Relaxed structures: I4/mmm Hf3Te2(001) on P4/mmm MnPt(001)

5 cells of Hf3Te2(001) on 4 of MnPt(001), with [120] along [110]; the film is strained by −2.9% and −2.9% in the plane and +1.9% along its normal. The learned potential PET-MAD placed the film on the substrate, for up to three pairs of terminations. DFT then relaxed up to 6 Å on each side of the interface, with the rest of the substrate held and the rest of the film rigid, and the same atoms of each slab alone.

The interface (30 Hf, 32 Mn, 32 Pt and 20 Te atoms), relaxed in r2SCAN+rVV10:
114
Lattice="7.9918 0 0 0 7.9918 0 0 0 44.8" pbc="T T F"
Pt 1.998 0 7.168
Pt 5.994 0 7.168
Pt 0 1.998 7.168
Pt 3.996 1.998 7.168
Pt 1.998 3.996 7.168
Pt 5.994 3.996 7.168
Pt 0 5.994 7.168
Pt 3.996 5.994 7.168
Mn 0 0 8.992
Mn 3.996 0 8.992
Mn 1.998 1.998 8.992
Mn 5.994 1.998 8.992
Mn 0 3.996 8.992
Mn 3.996 3.996 8.992
Mn 1.998 5.994 8.992
Mn 5.994 5.994 8.992
Pt 1.998 0 10.817
Pt 5.994 0 10.817
Pt 0 1.998 10.817
Pt 3.996 1.998 10.817
Pt 1.998 3.996 10.817
Pt 5.994 3.996 10.817
Pt 0 5.994 10.817
Pt 3.996 5.994 10.817
Mn 0 0 12.641
Mn 3.996 0 12.641
Mn 1.998 1.998 12.641
Mn 5.994 1.998 12.641
Mn 0 3.996 12.641
Mn 3.996 3.996 12.641
Mn 1.998 5.994 12.641
Mn 5.994 5.994 12.641
Pt 1.998 0 14.466
Pt 5.994 0 14.466
Pt 0 1.998 14.466
Pt 3.996 1.998 14.466
Pt 1.998 3.996 14.466
Pt 5.994 3.996 14.466
Pt 0 5.994 14.466
Pt 3.996 5.994 14.466
Mn 3.993 0.001 16.274
Mn 1.996 2.001 16.274
Mn 5.995 2.001 16.274
Mn 0.003 3.998 16.274
Mn 3.993 3.994 16.274
Mn 2 5.991 16.274
Mn 5.993 5.99 16.274
Mn 0.003 7.991 16.274
Pt 1.998 0 18.12
Pt 5.994 0 18.098
Pt 0.013 2.015 18.123
Pt 3.979 2.011 18.123
Pt 1.998 3.996 18.137
Pt 5.994 3.995 18.119
Pt 0.017 5.981 18.123
Pt 3.983 5.977 18.123
Mn 7.975 0.042 19.825
Mn 5.951 1.982 19.826
Mn 6.036 6.01 19.823
Mn 4.012 7.95 19.825
Mn 2.002 1.98 19.922
Mn 4.014 3.999 19.922
Mn 7.975 3.992 19.922
Mn 1.993 6.011 19.922
Te 2.006 4.005 22.212
Te 3.594 0.807 22.334
Te 6.8 2.418 22.333
Te 5.205 5.593 22.336
Te 0.419 7.203 22.335
Hf 6.002 0.009 23.733
Hf 1.207 1.616 23.689
Hf 4.395 3.206 23.689
Hf 7.609 4.804 23.69
Hf 2.805 6.394 23.69
Hf 3.598 0.802 25.424
Hf 6.795 2.413 25.424
Hf 2.007 4.005 25.395
Hf 5.21 5.596 25.424
Hf 0.415 7.209 25.424
Hf 6.002 0.009 27.146
Hf 1.207 1.607 27.146
Hf 4.404 3.206 27.146
Hf 7.601 4.804 27.146
Hf 2.805 6.402 27.146
Te 3.603 0.807 28.498
Te 6.799 2.406 28.498
Te 2.004 4.004 28.498
Te 5.201 5.602 28.498
Te 0.406 7.201 28.498
Te 6 0.009 31.61
Te 1.205 1.607 31.61
Te 4.402 3.205 31.61
Te 7.599 4.804 31.61
Te 2.804 6.402 31.61
Hf 3.605 0.807 32.965
Hf 6.802 2.405 32.965
Hf 2.007 4.004 32.965
Hf 5.203 5.602 32.965
Hf 0.408 7.2 32.965
Hf 6.003 0.007 34.7
Hf 1.208 1.606 34.7
Hf 4.405 3.204 34.7
Hf 7.602 4.803 34.7
Hf 2.807 6.401 34.7
Hf 3.606 0.807 36.415
Hf 6.803 2.405 36.415
Hf 2.008 4.004 36.415
Hf 5.204 5.602 36.415
Hf 0.409 7.201 36.415
Te 6.003 0.007 37.769
Te 1.208 1.606 37.769
Te 4.405 3.204 37.769
Te 7.602 4.802 37.769
Te 2.807 6.401 37.769

The strained slab of I4/mmm Hf3Te2(001) alone (30 Hf and 20 Te atoms), relaxed in r2SCAN+rVV10:
50
Lattice="7.9918 0 0 0 7.9918 0 0 0 28.8" pbc="T T F"
Te 3.605 0.811 6.666
Te 6.801 2.409 6.667
Te 2.006 4.007 6.666
Te 5.203 5.605 6.666
Te 0.408 7.204 6.666
Hf 6.002 0.011 8.055
Hf 1.207 1.61 8.055
Hf 4.403 3.208 8.056
Hf 7.6 4.807 8.055
Hf 2.805 6.405 8.055
Hf 3.604 0.81 9.759
Hf 6.801 2.409 9.759
Hf 2.006 4.007 9.759
Hf 5.202 5.606 9.759
Hf 0.407 7.204 9.759
Hf 6.002 0.011 11.493
Hf 1.206 1.61 11.493
Hf 4.403 3.208 11.493
Hf 7.6 4.807 11.493
Hf 2.805 6.405 11.493
Te 3.602 0.81 12.845
Te 6.799 2.408 12.845
Te 2.003 4.006 12.845
Te 5.2 5.605 12.845
Te 0.405 7.203 12.845
Te 6 0.011 15.956
Te 1.204 1.609 15.956
Te 4.401 3.208 15.956
Te 7.598 4.806 15.956
Te 2.803 6.404 15.956
Hf 3.604 0.809 17.311
Hf 6.801 2.408 17.311
Hf 2.006 4.006 17.311
Hf 5.203 5.605 17.311
Hf 0.408 7.203 17.311
Hf 6.003 0.01 19.046
Hf 1.207 1.608 19.046
Hf 4.404 3.207 19.046
Hf 7.601 4.805 19.046
Hf 2.806 6.403 19.046
Hf 3.605 0.809 20.761
Hf 6.802 2.408 20.761
Hf 2.007 4.006 20.761
Hf 5.204 5.605 20.761
Hf 0.409 7.203 20.761
Te 6.003 0.01 22.115
Te 1.208 1.608 22.115
Te 4.404 3.206 22.115
Te 7.601 4.805 22.115
Te 2.806 6.403 22.115

The interface (30 Hf, 32 Mn, 32 Pt and 20 Te atoms), relaxed in r2SCAN+rVV10:
114
Lattice="7.9918 0 0 0 7.9918 0 0 0 44.8" pbc="T T F"
Mn 0 0 7.052
Mn 3.996 0 7.052
Mn 1.998 1.998 7.052
Mn 5.994 1.998 7.052
Mn 0 3.996 7.052
Mn 3.996 3.996 7.052
Mn 1.998 5.994 7.052
Mn 5.994 5.994 7.052
Pt 1.998 0 8.876
Pt 5.994 0 8.876
Pt 0 1.998 8.876
Pt 3.996 1.998 8.876
Pt 1.998 3.996 8.876
Pt 5.994 3.996 8.876
Pt 0 5.994 8.876
Pt 3.996 5.994 8.876
Mn 0 0 10.701
Mn 3.996 0 10.701
Mn 1.998 1.998 10.701
Mn 5.994 1.998 10.701
Mn 0 3.996 10.701
Mn 3.996 3.996 10.701
Mn 1.998 5.994 10.701
Mn 5.994 5.994 10.701
Pt 1.998 0 12.525
Pt 5.994 0 12.525
Pt 0 1.998 12.525
Pt 3.996 1.998 12.525
Pt 1.998 3.996 12.525
Pt 5.994 3.996 12.525
Pt 0 5.994 12.525
Pt 3.996 5.994 12.525
Mn 0 0 14.35
Mn 3.996 0 14.35
Mn 1.998 1.998 14.35
Mn 5.994 1.998 14.35
Mn 0 3.996 14.35
Mn 3.996 3.996 14.35
Mn 1.998 5.994 14.35
Mn 5.994 5.994 14.35
Pt 0.003 2.002 16.162
Pt 3.991 2.001 16.163
Pt 1.998 3.997 16.168
Pt 5.994 3.998 16.156
Pt 0.003 5.991 16.163
Pt 3.993 5.99 16.163
Pt 1.998 7.991 16.156
Pt 5.994 7.99 16.168
Mn 5.993 2.011 18.031
Mn 5.993 5.979 18.044
Mn 0.014 7.991 18.039
Mn 3.981 7.99 18.038
Mn 1.994 1.992 18.058
Mn 4 3.997 18.06
Mn 7.987 4.002 18.06
Mn 2 5.999 18.065
Pt 5.994 0.002 19.693
Pt 2 0.002 19.809
Pt 3.994 1.989 19.758
Pt 7.976 2 19.761
Pt 1.993 3.993 19.767
Pt 5.993 3.993 19.803
Pt 0.003 6.01 19.779
Pt 4.008 5.99 19.779
Te 1.044 1.483 22.244
Te 7.444 4.702 22.215
Te 2.676 6.274 22.217
Te 4.244 3.065 22.257
Te 5.851 7.881 22.337
Hf 3.44 0.68 23.627
Hf 6.653 2.299 23.628
Hf 1.846 3.882 23.573
Hf 5.053 5.47 23.614
Hf 0.269 7.075 23.613
Hf 1.049 1.492 25.38
Hf 4.239 3.079 25.381
Hf 7.456 4.69 25.375
Hf 2.658 6.267 25.373
Hf 5.854 7.876 25.399
Hf 3.452 0.685 27.11
Hf 6.649 2.283 27.11
Hf 1.854 3.881 27.11
Hf 5.051 5.48 27.11
Hf 0.255 7.078 27.11
Te 1.052 1.483 28.462
Te 4.249 3.081 28.462
Te 7.446 4.68 28.462
Te 2.651 6.278 28.462
Te 5.848 7.876 28.462
Te 3.45 0.684 31.574
Te 6.647 2.283 31.574
Te 1.852 3.881 31.574
Te 5.048 5.479 31.574
Te 0.253 7.078 31.574
Hf 1.055 1.483 32.928
Hf 4.252 3.081 32.928
Hf 7.448 4.679 32.928
Hf 2.653 6.278 32.928
Hf 5.85 7.876 32.928
Hf 3.453 0.683 34.664
Hf 6.65 2.281 34.664
Hf 1.855 3.88 34.664
Hf 5.052 5.478 34.664
Hf 0.256 7.077 34.664
Hf 1.056 1.483 36.379
Hf 4.253 3.081 36.379
Hf 7.449 4.679 36.379
Hf 2.654 6.278 36.379
Hf 5.851 7.876 36.379
Te 3.453 0.683 37.733
Te 6.65 2.281 37.733
Te 1.855 3.88 37.733
Te 5.052 5.478 37.733
Te 0.257 7.076 37.733
